Relaxed crystal structures

Hf2O(PO4)2 (C2/m), relaxed in r2SCAN+rVV10:
{"group": "C2/m", "cell": {"a": 13.565, "b": 6.594, "c": 9.928, "beta": 131.39}, "sites": [["Hf", "4i", 0.0571, 0, 0.4012], ["Hf", "4i", 0.3162, 0, 0.8646], ["P", "4i", 0.1707, 0, 0.0478], ["P", "4i", 0.4087, 0, 0.6611], ["O", "4i", 0.0326, 0, 0.8605], ["O", "4i", 0.1149, 0, 0.6576], ["O", "4i", 0.2667, 0, 0.5918], ["O", "4i", 0.2744, 0, 0.0284], ["O", "4i", 0.4849, 0, 0.8659], ["O", "8j", 0.0671, 0.3109, 0.3985], ["O", "8j", 0.186, 0.19, 0.1485]]}

Tl4P2O7 (P-3m1), relaxed in r2SCAN+rVV10:
{"group": "P-3m1", "cell": {"a": 5.756, "c": 7.359}, "sites": [["Tl", "2d", "1/3", "2/3", 0.0565], ["Tl", "2d", "1/3", "2/3", 0.5816], ["P", "2c", 0, 0, 0.2207], ["O", "1a", 0, 0, 0], ["O", "6i", 0.147, 0.853, 0.2772]]}

InPO4 (Cmcm), relaxed in r2SCAN+rVV10:
{"group": "Cmcm", "cell": {"a": 5.331, "b": 7.958, "c": 6.776}, "sites": [["In", "4a", 0, 0, 0], ["P", "4c", 0, 0.3554, 0.25], ["O", "8f", 0, 0.2564, 0.0592], ["O", "8g", 0.2391, 0.4701, 0.25]]}

Ca3(PO4)2 (R-3m), relaxed in r2SCAN+rVV10:
{"group": "R-3m", "cell": {"a": 5.22, "c": 18.589}, "sites": [["Ca", "3a", 0, 0, 0], ["Ca", "6c", 0, 0, 0.203], ["P", "6c", 0, 0, 0.4052], ["O", "6c", 0, 0, 0.3232], ["O", "18h", 0.1608, 0.8392, 0.5668]]}

GaPO4 (P3121), relaxed in r2SCAN+rVV10:
{"group": "P3_121", "cell": {"a": 4.845, "c": 11.029}, "sites": [["Ga", "3a", 0.4528, 0, "1/3"], ["P", "3b", 0.4511, 0, "5/6"], ["O", "6c", 0.0806, 0.6743, 0.2762], ["O", "6c", 0.1243, 0.7204, 0.7973]]}
